Relaxed point defects in Mg3V2O8 (Cmce)

Each is one defect in a periodic cell, named by the atoms that it adds and removes. Nearby atoms may have rearranged, and its site needn't be the most stable one. Unless it was free, the lattice is the bulk crystal's, which may come from another functional.

One O vacancy (Mg18O47V12), relaxed in r2SCAN+rVV10:
77
Lattice="6.0101 0 -8.2645 -3.0051 -5.7018 -8.2645 0 0 -24.7935" pbc="T T T"
O 2.974 -5.657 -39.294
V 2.985 -4.329 -36.193
V -0.028 -4.339 -34.051
O 1.36 -4.379 -33.071
O 4.354 -1.341 -33.053
O 3.01 -2.871 -31.228
O -0.027 -5.671 -30.976
O 3.003 -5.656 -31.043
Mg 1.476 -4.151 -31.006
Mg -1.54 -4.135 -30.996
O -0.023 -2.829 -30.818
O -1.653 -4.36 -28.922
O 1.604 -4.37 -28.941
O 1.362 -1.351 -28.936
O 4.59 -1.347 -28.936
V 2.938 -4.343 -27.895
O 2.963 -2.873 -27.033
Mg 4.472 -1.568 -26.881
Mg 1.462 -1.542 -26.858
O 2.973 -0.041 -26.889
O 5.982 -0.024 -26.805
O -0.041 -2.839 -26.676
V 0.218 -4.361 -25.949
O 1.433 -4.367 -24.755
O 4.326 -1.396 -24.8
O 1.576 -1.348 -24.77
Mg 5.876 -0.112 -24.779
V 2.955 -1.387 -23.797
O 2.972 -2.818 -22.877
O 2.989 -5.679 -22.744
O -0.048 -5.633 -22.682
Mg 1.464 -4.146 -22.741
Mg -1.541 -4.157 -22.574
O -0.052 -2.824 -22.551
V -0.042 -1.366 -21.661
O 1.593 -4.353 -20.659
O 1.337 -1.353 -20.687
O 4.627 -1.367 -20.695
Mg 2.981 -0.029 -20.695
O -1.657 -4.377 -20.578
V 2.975 -4.332 -19.678
O 2.97 -2.893 -18.771
O 3.007 -0.119 -18.709
Mg 4.483 -1.574 -18.611
Mg 1.491 -1.523 -18.602
O -0.014 -2.858 -18.397
V -0.017 -4.324 -17.517
Mg 2.972 -5.696 -16.533
O -1.393 -4.361 -16.533
O 1.362 -4.343 -16.533
O 4.358 -1.355 -16.519
O 1.605 -1.2 -16.532
Mg 5.991 -0.011 -16.515
V 2.982 -1.331 -15.539
O 2.959 -2.797 -14.662
Mg -1.532 -4.152 -14.459
Mg 1.48 -4.154 -14.459
O -0.022 -5.678 -14.427
O -0.018 -2.824 -14.303
V -0.004 -1.377 -13.399
Mg -0.031 -5.696 -12.393
O -1.646 -4.352 -12.389
O 1.603 -4.357 -12.382
O 1.37 -1.359 -12.411
O 4.601 -1.348 -12.409
Mg 2.996 -0.007 -12.378
O 2.979 -2.878 -10.503
O 2.989 -0.033 -10.352
Mg 1.478 -1.551 -10.327
Mg 4.485 -1.557 -10.33
O -0.02 -0.068 -10.286
O 5.981 -0.025 -10.301
O -0.019 -2.89 -10.153
O -1.407 -4.355 -8.276
O 1.599 -1.357 -8.252
V 2.981 -1.376 -7.276
V -0.022 -1.38 -5.119
